Relaxed structures: Pnma CuSbS2(001) on Cmcm TlI(111)

6 cells of CuSbS2(001) on 3 of TlI(111), with [110] along [10-1]; the film is strained by +4.1% and −2.5% in the plane and −0.7% along its normal. The learned potential PET-MAD placed the film on the substrate, for up to three pairs of terminations. DFT then relaxed up to 6 Å on each side of the interface, with the rest of the substrate held and the rest of the film rigid, and the same atoms of each slab alone.

The interface (48 Cu, 36 I, 96 S, 48 Sb and 36 Tl atoms), relaxed in r2SCAN+rVV10:
264
Lattice="1.5454 6.7751 0 -18.9267 6.7751 0 0 0 60.48" pbc="T T F"
I -12.276 4.44 6.885
I -5.452 4.44 6.885
Tl -17.949 7.797 6.923
Tl -11.125 7.797 6.923
Tl -4.301 7.797 6.923
I -17.554 11.215 6.885
I -2.209 1.631 7.666
I -14.312 8.406 7.666
I -7.488 8.406 7.666
Tl -8.529 5.061 7.773
Tl -1.705 5.061 7.773
Tl -13.808 11.836 7.773
Tl -4.359 3.787 10.047
Tl -16.462 10.562 10.047
Tl -9.638 10.562 10.047
I -17.616 7.258 10.217
I -10.792 7.258 10.217
I -3.968 7.258 10.217
I -7.498 4.515 10.954
I -0.674 4.515 10.954
I -12.776 11.29 10.954
Tl -1.855 1.218 11.065
Tl -13.958 7.994 11.065
Tl -7.134 7.994 11.065
Tl -16.468 6.563 13.461
Tl -9.644 6.563 13.461
Tl -2.82 6.563 13.461
I -3.968 3.261 13.564
I -16.07 10.036 13.564
I -9.246 10.036 13.564
I -0.669 0.501 14.322
I -12.771 7.276 14.322
I -5.947 7.276 14.322
Tl -7.095 3.974 14.425
Tl -0.271 3.974 14.425
Tl -12.374 10.749 14.425
Tl -2.819 2.548 16.79
Tl -14.922 9.323 16.79
Tl -8.098 9.323 16.79
I -16.07 6.021 16.894
I -9.246 6.021 16.894
I -2.422 6.021 16.894
I -5.947 3.261 17.651
I -18.05 10.037 17.651
I -11.226 10.037 17.651
Tl -12.374 6.735 17.754
Tl -5.55 6.735 17.754
Tl 1.274 6.735 17.754
I -2.344 2.077 20.242
Tl -8.167 5.378 20.204
Tl -13.447 12.062 20.159
Tl -1.363 5.446 20.281
I -14.532 8.733 20.293
I -7.636 8.82 20.34
Tl -5.502 2.779 21.002
I -11.298 5.996 21.024
Tl -10.87 9.476 21.003
I -16.588 12.804 20.976
I -4.531 6.119 21.122
Tl -17.781 9.468 21.058
Tl -13.466 8.083 23.492
I -12.923 11.505 23.493
I -0.801 4.905 23.658
Tl -6.683 8.273 23.729
I -4.384 2.264 24.011
I -7.588 4.927 24.146
I -9.954 8.636 24.072
Tl -16.113 12.158 24.234
Tl -11.027 5.186 24.42
Tl -3.89 5.691 24.45
I -16.634 8.756 24.372
Tl -1.358 1.506 24.557
Cu -7.186 4.53 26.749
S -6.354 2.421 26.871
S -2.534 3.633 26.936
S -15.781 5.884 26.912
S -12.062 7.111 26.916
Cu -16.607 7.989 26.901
S -8.299 8.16 27.018
S -17.823 11.55 27.013
S -11.399 10.529 27.445
S -1.968 7.078 27.478
Cu -3.555 5.533 27.639
Cu 0.197 6.74 27.631
Cu -12.985 9.018 27.676
Cu -9.253 10.104 27.684
S 0.299 1.421 28.003
S -9.148 4.801 27.976
S -5.723 5.821 27.995
S -15.142 9.276 28.104
Sb -4.246 2.449 28.373
Sb -13.66 5.868 28.411
Sb -9.984 7.048 28.54
Sb -0.541 3.663 28.598
Sb -6.311 8.172 28.605
Sb -15.793 11.616 28.601
Sb -7.162 4.467 30.289
Sb -16.603 7.861 30.322
Sb -3.472 5.552 30.475
Sb 0.233 6.708 30.471
Sb -12.943 8.962 30.463
Sb -9.234 10.093 30.477
S -2.15 2.175 30.892
S -11.613 5.564 30.893
S -7.945 6.699 30.909
S -4.248 7.809 30.918
S -17.404 10.091 30.918
S -13.721 11.218 30.918
Cu -4.2 2.294 31.944
Cu -0.53 3.424 31.944
Cu -13.663 5.682 31.944
Cu -9.993 6.811 31.944
Cu -6.324 7.94 31.944
Cu -15.787 11.328 31.944
S -8.729 3.279 32.032
S -5.06 4.409 32.032
S -1.39 5.538 32.032
S -18.193 6.667 32.032
S -14.523 7.796 32.032
S -10.854 8.925 32.032
S -3.996 1.587 34.106
S -0.327 2.716 34.106
S -13.46 4.974 34.106
S -9.79 6.103 34.106
S -6.121 7.233 34.106
S -15.584 10.62 34.106
Cu -8.93 3.99 34.194
Cu -5.261 5.119 34.194
Cu -1.591 6.248 34.194
Cu -18.394 7.378 34.194
Cu -14.724 8.507 34.194
Cu -11.054 9.636 34.194
S -6.869 3.854 35.249
S -3.2 4.983 35.249
S 0.47 6.112 35.249
S -16.332 7.241 35.249
S -12.663 8.37 35.249
S -8.993 9.499 35.249
Sb -2.373 2.726 35.739
Sb -11.837 6.113 35.739
Sb -8.167 7.242 35.739
Sb -4.498 8.371 35.739
Sb -17.631 10.63 35.739
Sb -13.961 11.759 35.739
Sb -8.992 4.127 37.564
Sb -5.322 5.256 37.564
Sb -1.652 6.386 37.564
Sb -18.455 7.515 37.564
Sb -14.785 8.644 37.564
Sb -11.116 9.773 37.564
S -4.5 2.998 38.049
S -0.83 4.127 38.049
S -13.963 6.385 38.049
S -10.294 7.514 38.049
S -6.624 8.643 38.049
S -16.087 12.031 38.049
Cu -2.439 2.863 39.106
Cu -11.902 6.25 39.106
Cu -8.233 7.379 39.106
Cu -4.563 8.508 39.106
Cu -17.696 10.767 39.106
Cu -14.027 11.896 39.106
S -1.577 0.749 39.194
S -11.04 4.136 39.194
S -7.371 5.265 39.194
S -3.701 6.395 39.194
S -16.834 8.653 39.194
S -13.164 9.782 39.194
S -6.305 2.445 41.267
S -2.636 3.574 41.267
S 1.034 4.703 41.267
S -15.768 5.832 41.267
S -12.099 6.961 41.267
S -8.429 8.091 41.267
Cu -7.172 4.556 41.357
Cu -3.502 5.685 41.357
Cu 0.167 6.814 41.357
Cu -16.635 7.944 41.357
Cu -12.966 9.073 41.357
Cu -9.296 10.202 41.357
S 0.233 1.306 42.41
S -9.23 4.693 42.41
S -5.561 5.822 42.41
S -1.891 6.951 42.41
S -15.024 9.21 42.41
S -11.354 10.339 42.41
Sb -4.259 2.435 42.896
Sb -0.589 3.564 42.896
Sb -13.722 5.823 42.896
Sb -10.053 6.952 42.896
Sb -6.383 8.081 42.896
Sb -15.846 11.469 42.896
Sb -7.109 4.42 44.722
Sb -3.439 5.549 44.722
Sb 0.23 6.678 44.722
Sb -16.572 7.807 44.722
Sb -12.903 8.937 44.722
Sb -9.233 10.066 44.722
S -2.138 2.16 45.21
S -11.602 5.548 45.21
S -7.932 6.677 45.21
S -4.262 7.806 45.21
S -17.395 10.064 45.21
S -13.726 11.193 45.21
Cu -4.2 2.294 46.265
Cu -0.53 3.424 46.265
Cu -13.663 5.682 46.265
Cu -9.993 6.811 46.265
Cu -6.324 7.94 46.265
Cu -15.787 11.328 46.265
S -8.729 3.279 46.353
S -5.06 4.409 46.353
S -1.39 5.538 46.353
S -18.193 6.667 46.353
S -14.523 7.796 46.353
S -10.854 8.925 46.353
S -3.996 1.587 48.427
S -0.327 2.716 48.427
S -13.46 4.974 48.427
S -9.79 6.103 48.427
S -6.121 7.233 48.427
S -15.584 10.62 48.427
Cu -8.93 3.99 48.514
Cu -5.261 5.119 48.514
Cu -1.591 6.248 48.514
Cu -18.394 7.378 48.514
Cu -14.724 8.507 48.514
Cu -11.054 9.636 48.514
S -6.886 3.891 49.543
S -3.216 5.02 49.543
S 0.453 6.149 49.543
S -16.349 7.278 49.543
S -12.68 8.407 49.543
S -9.01 9.537 49.543
Sb -2.398 2.778 50.008
Sb -11.861 6.165 50.008
Sb -8.191 7.295 50.008
Sb -4.522 8.424 50.008
Sb -17.655 10.682 50.008
Sb -13.985 11.811 50.008
Sb -9.008 4.282 51.993
Sb -5.339 5.411 51.993
Sb -1.669 6.54 51.993
Sb -18.471 7.67 51.993
Sb -14.802 8.799 51.993
Sb -11.132 9.928 51.993
S -4.588 3.161 52.574
S -0.918 4.29 52.574
S -14.051 6.548 52.574
S -10.382 7.678 52.574
S -6.712 8.807 52.574
S -16.175 12.194 52.574
Cu -2.465 2.755 52.901
Cu -11.928 6.143 52.901
Cu -8.258 7.272 52.901
Cu -4.589 8.401 52.901
Cu -17.722 10.659 52.901
Cu -14.052 11.789 52.901
S -1.569 0.844 53.602
S -11.032 4.231 53.602
S -7.363 5.361 53.602
S -3.693 6.49 53.602
S -16.826 8.748 53.602
S -13.157 9.877 53.602

The strained slab of Pnma CuSbS2(001) alone (48 Cu, 96 S and 48 Sb atoms), relaxed in r2SCAN+rVV10:
192
Lattice="1.5454 6.7751 0 -18.9267 6.7751 0 0 0 40.32" pbc="T T F"
S -6.254 2.486 6.797
S -2.584 3.616 6.797
S -15.716 5.873 6.798
S -12.048 7.003 6.797
S -8.377 8.132 6.798
S -17.84 11.52 6.798
Cu -7.198 4.384 7.475
Cu -3.528 5.513 7.477
Cu 0.142 6.641 7.481
Cu -16.66 7.771 7.477
Cu -12.991 8.901 7.475
Cu -9.322 10.03 7.476
S 0.146 1.405 7.774
S -9.317 4.791 7.78
S -5.648 5.92 7.786
S -1.979 7.05 7.778
S -15.11 9.307 7.786
S -11.441 10.437 7.784
Sb -4.227 2.536 8.392
Sb -0.557 3.664 8.391
Sb -13.691 5.924 8.393
Sb -10.021 7.052 8.392
Sb -6.352 8.183 8.393
Sb -15.815 11.57 8.393
Sb -7.125 4.443 10.366
Sb -3.455 5.573 10.366
Sb 0.214 6.702 10.367
Sb -16.588 7.831 10.366
Sb -12.918 8.96 10.366
Sb -9.249 10.089 10.367
S -2.137 2.172 10.821
S -11.6 5.56 10.822
S -7.93 6.689 10.822
S -4.261 7.819 10.822
S -17.394 10.077 10.821
S -13.724 11.206 10.822
Cu -4.186 2.27 11.875
Cu -0.517 3.4 11.875
Cu -13.65 5.658 11.875
Cu -9.98 6.787 11.875
Cu -6.31 7.916 11.875
Cu -15.774 11.304 11.875
S -8.716 3.255 11.963
S -5.046 4.385 11.963
S -1.377 5.514 11.963
S -18.179 6.643 11.963
S -14.51 7.772 11.963
S -10.84 8.901 11.963
S -3.983 1.563 14.037
S -0.313 2.692 14.037
S -13.446 4.95 14.037
S -9.777 6.079 14.037
S -6.107 7.209 14.037
S -15.57 10.596 14.037
Cu -8.917 3.966 14.124
Cu -5.247 5.095 14.124
Cu -1.578 6.224 14.124
Cu -18.38 7.354 14.124
Cu -14.71 8.483 14.124
Cu -11.041 9.612 14.124
S -6.856 3.829 15.179
S -3.186 4.959 15.179
S 0.483 6.088 15.179
S -16.319 7.217 15.179
S -12.649 8.346 15.179
S -8.98 9.475 15.179
Sb -2.36 2.701 15.67
Sb -11.823 6.089 15.67
Sb -8.154 7.218 15.67
Sb -4.484 8.347 15.67
Sb -17.617 10.606 15.67
Sb -13.947 11.735 15.67
Sb -8.978 4.103 17.494
Sb -5.309 5.232 17.494
Sb -1.639 6.362 17.494
Sb -18.442 7.491 17.494
Sb -14.772 8.62 17.494
Sb -11.102 9.749 17.494
S -4.487 2.974 17.98
S -0.817 4.103 17.98
S -13.95 6.361 17.98
S -10.28 7.49 17.98
S -6.611 8.619 17.98
S -16.074 12.007 17.98
Cu -2.425 2.838 19.036
Cu -11.889 6.226 19.036
Cu -8.219 7.355 19.036
Cu -4.55 8.484 19.036
Cu -17.683 10.743 19.036
Cu -14.013 11.872 19.036
S -1.563 0.725 19.125
S -11.027 4.112 19.125
S -7.357 5.241 19.125
S -3.688 6.37 19.125
S -16.82 8.629 19.125
S -13.151 9.758 19.125
S -6.292 2.421 21.197
S -2.622 3.55 21.197
S 1.047 4.679 21.197
S -15.755 5.808 21.197
S -12.085 6.937 21.197
S -8.416 8.066 21.197
Cu -7.158 4.532 21.288
Cu -3.489 5.661 21.288
Cu 0.181 6.79 21.288
Cu -16.622 7.92 21.288
Cu -12.952 9.049 21.288
Cu -9.283 10.178 21.288
S 0.247 1.281 22.34
S -9.217 4.669 22.34
S -5.547 5.798 22.34
S -1.878 6.927 22.34
S -15.011 9.186 22.34
S -11.341 10.315 22.34
Sb -4.245 2.411 22.827
Sb -0.576 3.54 22.827
Sb -13.709 5.799 22.827
Sb -10.039 6.928 22.827
Sb -6.37 8.057 22.827
Sb -15.833 11.445 22.827
Sb -7.095 4.396 24.653
Sb -3.426 5.525 24.653
Sb 0.244 6.654 24.653
Sb -16.559 7.783 24.653
Sb -12.889 8.912 24.653
Sb -9.22 10.042 24.653
S -2.125 2.136 25.141
S -11.588 5.523 25.141
S -7.919 6.653 25.141
S -4.249 7.782 25.141
S -17.382 10.04 25.141
S -13.712 11.169 25.141
Cu -4.186 2.27 26.195
Cu -0.517 3.4 26.195
Cu -13.65 5.658 26.195
Cu -9.98 6.787 26.195
Cu -6.31 7.916 26.195
Cu -15.774 11.304 26.195
S -8.716 3.255 26.283
S -5.046 4.385 26.283
S -1.377 5.514 26.283
S -18.179 6.643 26.283
S -14.51 7.772 26.283
S -10.84 8.901 26.283
S -3.983 1.563 28.357
S -0.313 2.692 28.357
Cu -8.917 3.966 28.445
S -13.446 4.95 28.357
Cu -5.247 5.095 28.445
S -9.777 6.079 28.357
Cu -1.578 6.224 28.445
S -6.107 7.209 28.357
Cu -18.38 7.354 28.445
Cu -14.71 8.483 28.445
Cu -11.041 9.612 28.445
S -15.57 10.596 28.357
S -6.872 3.867 29.474
S -3.203 4.996 29.474
S 0.467 6.125 29.474
S -16.336 7.254 29.474
S -12.666 8.383 29.474
S -8.997 9.512 29.474
Sb -2.384 2.754 29.939
Sb -11.848 6.141 29.939
Sb -8.178 7.271 29.939
Sb -4.508 8.4 29.939
Sb -17.641 10.658 29.939
Sb -13.972 11.787 29.939
Sb -8.995 4.258 31.924
Sb -5.325 5.387 31.924
Sb -1.656 6.516 31.924
Sb -18.458 7.646 31.924
Sb -14.788 8.775 31.924
Sb -11.119 9.904 31.924
S -4.574 3.137 32.505
S -0.905 4.266 32.505
S -14.038 6.524 32.505
S -10.368 7.654 32.505
S -6.699 8.783 32.505
S -16.162 12.17 32.505
Cu -2.451 2.731 32.832
Cu -11.914 6.119 32.832
Cu -8.245 7.248 32.832
Cu -4.575 8.377 32.832
Cu -17.708 10.635 32.832
Cu -14.039 11.764 32.832
S -1.556 0.82 33.532
S -11.019 4.207 33.532
S -7.349 5.337 33.532
S -3.68 6.466 33.532
S -16.813 8.724 33.532
S -13.143 9.853 33.532

The interface (48 Cu, 36 I, 96 S, 48 Sb and 36 Tl atoms), relaxed in r2SCAN+rVV10:
264
Lattice="1.5454 6.7751 0 -18.9267 6.7751 0 0 0 60.48" pbc="T T F"
I -12.276 4.44 6.845
I -5.452 4.44 6.845
I -17.554 11.215 6.845
Tl -17.949 7.797 6.884
Tl -11.125 7.797 6.884
Tl -4.301 7.797 6.884
I -2.209 1.631 7.626
I -14.312 8.406 7.626
I -7.488 8.406 7.626
Tl -8.529 5.061 7.733
Tl -1.705 5.061 7.733
Tl -13.808 11.836 7.733
Tl -4.359 3.787 10.007
Tl -16.462 10.562 10.007
Tl -9.638 10.562 10.007
I -17.616 7.258 10.177
I -10.792 7.258 10.177
I -3.968 7.258 10.177
I -7.498 4.515 10.914
I -0.674 4.515 10.914
I -12.776 11.29 10.914
Tl -1.855 1.218 11.025
Tl -13.958 7.994 11.025
Tl -7.134 7.994 11.025
Tl -16.468 6.563 13.421
Tl -9.644 6.563 13.421
Tl -2.82 6.563 13.421
I -3.968 3.261 13.525
I -16.07 10.036 13.525
I -9.246 10.036 13.525
I -0.669 0.501 14.282
I -12.771 7.276 14.282
I -5.947 7.276 14.282
Tl -7.095 3.974 14.385
Tl -0.271 3.974 14.385
Tl -12.374 10.749 14.385
Tl -2.819 2.548 16.751
Tl -14.922 9.323 16.751
Tl -8.098 9.323 16.751
I -16.07 6.021 16.854
I -9.246 6.021 16.854
I -2.422 6.021 16.854
I -5.947 3.261 17.611
I -18.05 10.037 17.611
I -11.226 10.037 17.611
Tl -12.374 6.735 17.714
Tl -5.55 6.735 17.714
Tl 1.274 6.735 17.714
Tl -13.44 12.027 20.082
Tl -8.174 5.228 20.153
Tl -1.318 5.396 20.246
I -14.515 8.699 20.164
I -2.342 2.033 20.274
I -7.675 8.678 20.265
I -11.322 5.934 20.909
Tl -10.856 9.4 20.949
Tl -17.778 9.371 20.976
I -16.586 12.695 20.975
Tl -5.476 2.844 21.057
I -4.451 6.16 21.068
Tl -13.492 7.968 23.294
Tl -6.796 7.93 23.444
I -12.88 11.394 23.444
I -7.742 4.63 23.524
I -0.772 5.021 23.796
I -16.581 8.731 24.021
Tl -16.007 11.993 24.143
I -4.266 2.605 24.196
I -9.984 8.292 24.157
Tl -1.157 1.592 24.32
Tl -10.966 4.98 24.366
Tl -3.92 6.158 24.474
Sb -6.168 3.255 27.028
Sb -2.503 4.42 27.069
Sb 1.188 5.604 27.116
Sb -15.568 6.637 27.085
Sb -11.984 7.878 27.055
Sb -8.181 9.037 27.065
S -1.671 2.198 27.432
S -7.462 6.782 27.37
S -11.142 5.674 27.487
S -3.841 7.823 27.519
S -16.956 10.183 27.521
S -13.255 11.221 27.54
Cu 0.349 2.149 28.489
Cu -9.065 5.565 28.456
Cu -5.494 6.611 28.503
Cu -1.775 7.774 28.467
Cu -14.925 10.031 28.516
Cu -11.199 11.189 28.5
S -4.607 4.515 28.591
S -0.953 5.667 28.619
S -17.678 6.843 28.619
S -14.054 7.935 28.64
S -10.354 9.092 28.552
S -8.191 3.459 28.668
S -3.485 1.684 30.661
S 0.171 2.814 30.669
Cu -4.351 3.798 30.735
Cu -0.683 4.93 30.75
S -12.946 5.072 30.675
S -9.285 6.213 30.655
S -5.626 7.314 30.67
Cu -10.145 8.335 30.701
S -15.086 10.724 30.681
Cu -15.94 12.841 30.739
Cu -13.811 7.182 30.758
Cu -6.47 9.427 30.772
S -6.417 3.932 31.808
S -2.747 5.061 31.808
S 0.922 6.19 31.808
S -15.88 7.32 31.808
S -12.211 8.449 31.808
S -8.541 9.578 31.808
Sb -1.446 1.674 32.294
Sb -10.909 5.062 32.294
Sb -7.239 6.191 32.294
Sb -3.57 7.32 32.294
Sb -16.703 9.579 32.294
Sb -13.033 10.708 32.294
Sb -4.296 3.659 34.121
Sb -0.626 4.788 34.121
Sb -13.759 7.046 34.121
Sb -10.089 8.176 34.121
Sb -6.42 9.305 34.121
Sb -15.883 12.692 34.121
S -8.788 4.787 34.608
S -5.119 5.916 34.608
S -1.449 7.045 34.608
S -18.252 8.174 34.608
S -14.582 9.303 34.608
S -10.912 10.432 34.608
Cu -1.386 1.533 35.663
Cu -10.85 4.921 35.663
Cu -7.18 6.05 35.663
Cu -3.511 7.179 35.663
Cu -16.643 9.438 35.663
Cu -12.974 10.567 35.663
S -5.916 2.518 35.751
S -2.246 3.648 35.751
S -15.379 5.906 35.751
S -11.71 7.035 35.751
S -8.04 8.164 35.751
S -17.503 11.552 35.751
S -1.183 0.826 37.825
S -10.646 4.213 37.825
S -6.977 5.342 37.825
S -3.307 6.472 37.825
S -16.44 8.73 37.825
S -12.771 9.859 37.825
Cu -6.117 3.229 37.912
Cu -2.447 4.358 37.912
Cu 1.222 5.487 37.912
Cu -15.58 6.617 37.912
Cu -11.911 7.746 37.912
Cu -8.241 8.875 37.912
S -4.056 3.092 38.967
S -0.386 4.222 38.967
S -13.519 6.48 38.967
S -9.85 7.609 38.967
S -6.18 8.739 38.967
S -15.643 12.126 38.967
Sb 0.44 1.965 39.458
Sb -9.023 5.352 39.458
Sb -5.354 6.481 39.458
Sb -1.684 7.611 39.458
Sb -14.817 9.869 39.458
Sb -11.148 10.998 39.458
Sb -6.178 3.366 41.282
Sb -2.509 4.495 41.282
Sb 1.161 5.625 41.282
Sb -15.642 6.754 41.282
Sb -11.972 7.883 41.282
Sb -8.303 9.012 41.282
S -1.687 2.237 41.768
S -11.15 5.624 41.768
S -7.48 6.753 41.768
S -3.811 7.883 41.768
S -16.944 10.141 41.768
S -13.274 11.27 41.768
Cu 0.374 2.102 42.824
Cu -9.089 5.489 42.824
Cu -5.419 6.618 42.824
Cu -1.75 7.748 42.824
Cu -14.883 10.006 42.824
Cu -11.213 11.135 42.824
S -8.227 3.375 42.913
S -4.557 4.505 42.913
S -0.888 5.634 42.913
S -17.69 6.763 42.913
S -14.021 7.892 42.913
S -10.351 9.021 42.913
S -3.492 1.684 44.985
S 0.178 2.813 44.985
S -12.955 5.071 44.985
S -9.286 6.2 44.985
S -5.616 7.33 44.985
S -15.079 10.717 44.985
Cu -4.359 3.795 45.076
Cu -0.689 4.924 45.076
Cu -13.822 7.183 45.076
Cu -10.152 8.312 45.076
Cu -6.483 9.441 45.076
Cu -15.946 12.829 45.076
S -6.417 3.932 46.128
S -2.747 5.061 46.128
S 0.922 6.19 46.128
S -15.88 7.32 46.128
S -12.211 8.449 46.128
S -8.541 9.578 46.128
Sb -1.446 1.674 46.615
Sb -10.909 5.062 46.615
Sb -7.239 6.191 46.615
Sb -3.57 7.32 46.615
Sb -16.703 9.579 46.615
Sb -13.033 10.708 46.615
Sb -4.296 3.659 48.441
Sb -0.626 4.788 48.441
Sb -13.759 7.046 48.441
Sb -10.089 8.176 48.441
Sb -6.42 9.305 48.441
Sb -15.883 12.692 48.441
S -8.788 4.787 48.929
S -5.119 5.916 48.929
S -1.449 7.045 48.929
S -18.252 8.174 48.929
S -14.582 9.303 48.929
S -10.912 10.432 48.929
Cu -1.384 1.535 49.951
Cu -10.848 4.923 49.951
Cu -7.178 6.052 49.951
Cu -3.509 7.181 49.951
Cu -16.641 9.44 49.951
Cu -12.972 10.569 49.951
S -5.927 2.522 50.056
S -2.258 3.651 50.056
S -15.391 5.909 50.056
S -11.721 7.039 50.056
S -8.051 8.168 50.056
S -17.515 11.555 50.056
S -1.174 0.807 52.097
S -10.637 4.194 52.097
S -6.968 5.323 52.097
S -3.298 6.453 52.097
S -16.431 8.711 52.097
S -12.761 9.84 52.097
Cu -6.11 3.223 52.225
Cu -2.44 4.352 52.225
Cu 1.229 5.481 52.225
Cu -15.573 6.61 52.225
Cu -11.904 7.739 52.225
Cu -8.234 8.869 52.225
S -4.076 3.125 53.256
S -0.406 4.254 53.256
S -13.539 6.513 53.256
S -9.87 7.642 53.256
S -6.2 8.771 53.256
S -15.664 12.159 53.256
Sb 0.391 2.066 53.647
Sb -9.072 5.454 53.647
Sb -5.403 6.583 53.647
Sb -1.733 7.712 53.647
Sb -14.866 9.97 53.647
Sb -11.196 11.1 53.647

The strained slab of Pnma CuSbS2(001) alone (48 Cu, 96 S and 48 Sb atoms), relaxed in r2SCAN+rVV10:
192
Lattice="1.5454 6.7751 0 -18.9267 6.7751 0 0 0 40.32" pbc="T T F"
Sb -6.139 3.297 6.868
Sb -2.47 4.426 6.867
Sb 1.2 5.555 6.869
Sb -15.603 6.684 6.868
Sb -11.933 7.813 6.869
Sb -8.263 8.942 6.869
S -1.683 2.239 7.288
S -11.146 5.626 7.288
S -7.476 6.755 7.287
S -3.807 7.885 7.288
S -16.94 10.143 7.288
S -13.27 11.272 7.287
Cu 0.35 2.15 8.301
Cu -9.113 5.538 8.301
Cu -5.443 6.668 8.301
Cu -1.774 7.797 8.301
Cu -14.906 10.055 8.301
Cu -11.237 11.184 8.301
S -8.251 3.441 8.396
S -4.581 4.57 8.396
S -0.912 5.699 8.396
S -17.714 6.828 8.396
S -14.045 7.957 8.396
S -10.375 9.086 8.396
S -3.499 1.702 10.466
S 0.17 2.831 10.466
Cu -4.359 3.818 10.529
Cu -0.689 4.947 10.529
S -12.963 5.089 10.466
S -9.293 6.219 10.466
Cu -13.822 7.206 10.529
S -5.623 7.348 10.466
Cu -10.152 8.335 10.529
Cu -6.483 9.464 10.529
S -15.087 10.735 10.466
Cu -15.946 12.851 10.529
S -6.427 3.951 11.6
S -2.757 5.081 11.6
S 0.912 6.21 11.6
S -15.89 7.339 11.6
S -12.22 8.468 11.6
S -8.551 9.598 11.6
Sb -1.456 1.694 12.086
Sb -10.919 5.081 12.086
Sb -7.249 6.21 12.086
Sb -3.58 7.34 12.086
Sb -16.713 9.598 12.086
Sb -13.043 10.727 12.086
Sb -4.305 3.678 13.913
Sb -0.636 4.808 13.913
Sb -13.769 7.066 13.913
Sb -10.099 8.195 13.913
Sb -6.429 9.324 13.913
Sb -15.893 12.712 13.913
S -8.798 4.806 14.4
S -5.128 5.935 14.4
S -1.459 7.064 14.4
S -18.261 8.194 14.4
S -14.592 9.323 14.4
S -10.922 10.452 14.4
Cu -1.396 1.553 15.455
S -5.926 2.538 15.543
S -2.256 3.667 15.543
Cu -10.86 4.941 15.455
S -15.389 5.926 15.543
Cu -7.19 6.07 15.455
S -11.72 7.055 15.543
Cu -3.52 7.199 15.455
S -8.05 8.184 15.543
Cu -16.653 9.457 15.455
Cu -12.984 10.586 15.455
S -17.513 11.571 15.543
S -1.193 0.845 17.617
S -10.656 4.233 17.617
S -6.987 5.362 17.617
S -3.317 6.491 17.617
S -16.45 8.749 17.617
S -12.78 9.879 17.617
Cu -6.127 3.249 17.704
Cu -2.457 4.378 17.704
Cu 1.212 5.507 17.704
Cu -15.59 6.636 17.704
Cu -11.921 7.765 17.704
Cu -8.251 8.895 17.704
S -4.066 3.112 18.759
S -0.396 4.241 18.759
S -13.529 6.5 18.759
S -9.859 7.629 18.759
S -6.19 8.758 18.759
S -15.653 12.146 18.759
Sb 0.43 1.984 19.25
Sb -9.033 5.372 19.25
Sb -5.364 6.501 19.25
Sb -1.694 7.63 19.25
Sb -14.827 9.888 19.25
Sb -11.157 11.018 19.25
Sb -6.188 3.386 21.074
Sb -2.518 4.515 21.074
Sb 1.151 5.644 21.074
Sb -15.651 6.773 21.074
Sb -11.982 7.903 21.074
Sb -8.312 9.032 21.074
S -1.696 2.256 21.56
S -11.16 5.644 21.56
S -7.49 6.773 21.56
S -3.821 7.902 21.56
S -16.954 10.16 21.56
S -13.284 11.29 21.56
Cu 0.365 2.121 22.616
Cu -9.099 5.509 22.616
Cu -5.429 6.638 22.616
Cu -1.76 7.767 22.616
Cu -14.893 10.025 22.616
Cu -11.223 11.155 22.616
S -8.237 3.395 22.705
S -4.567 4.524 22.705
S -0.898 5.653 22.705
S -17.7 6.782 22.705
S -14.03 7.912 22.705
S -10.361 9.041 22.705
S -3.502 1.703 24.777
S 0.168 2.832 24.777
S -12.965 5.091 24.777
S -9.295 6.22 24.777
S -5.626 7.349 24.777
S -15.089 10.737 24.777
Cu -4.368 3.815 24.868
Cu -0.699 4.944 24.868
Cu -13.832 7.202 24.868
Cu -10.162 8.331 24.868
Cu -6.492 9.461 24.868
Cu -15.956 12.848 24.868
S -6.427 3.951 25.92
S -2.757 5.081 25.92
S 0.912 6.21 25.92
S -15.89 7.339 25.92
S -12.22 8.468 25.92
S -8.551 9.598 25.92
Sb -1.456 1.694 26.407
Sb -10.919 5.081 26.407
Sb -7.249 6.21 26.407
Sb -3.58 7.34 26.407
Sb -16.713 9.598 26.407
Sb -13.043 10.727 26.407
Sb -4.305 3.678 28.233
Sb -0.636 4.808 28.233
Sb -13.769 7.066 28.233
Sb -10.099 8.195 28.233
Sb -6.429 9.324 28.233
Sb -15.893 12.712 28.233
S -8.798 4.806 28.721
S -5.128 5.935 28.721
S -1.459 7.064 28.721
S -18.261 8.194 28.721
S -14.592 9.323 28.721
S -10.922 10.452 28.721
Cu -1.394 1.555 29.743
Cu -10.857 4.942 29.743
Cu -7.188 6.072 29.743
Cu -3.518 7.201 29.743
Cu -16.651 9.459 29.743
Cu -12.982 10.588 29.743
S -5.937 2.541 29.848
S -2.267 3.671 29.848
S -15.4 5.929 29.848
S -11.731 7.058 29.848
S -8.061 8.187 29.848
S -17.524 11.575 29.848
S -1.184 0.826 31.889
S -10.647 4.214 31.889
S -6.978 5.343 31.889
S -3.308 6.472 31.889
S -16.441 8.73 31.889
S -12.771 9.86 31.889
Cu -6.12 3.242 32.017
Cu -2.45 4.371 32.017
Cu 1.219 5.501 32.017
Cu -15.583 6.63 32.017
Cu -11.914 7.759 32.017
Cu -8.244 8.888 32.017
S -4.086 3.145 33.048
S -0.416 4.274 33.048
S -13.549 6.532 33.048
S -9.88 7.661 33.048
S -6.21 8.791 33.048
S -15.673 12.178 33.048
Sb 0.381 2.086 33.438
Sb -9.082 5.473 33.438
Sb -5.412 6.602 33.438
Sb -1.743 7.732 33.438
Sb -14.876 9.99 33.438
Sb -11.206 11.119 33.438
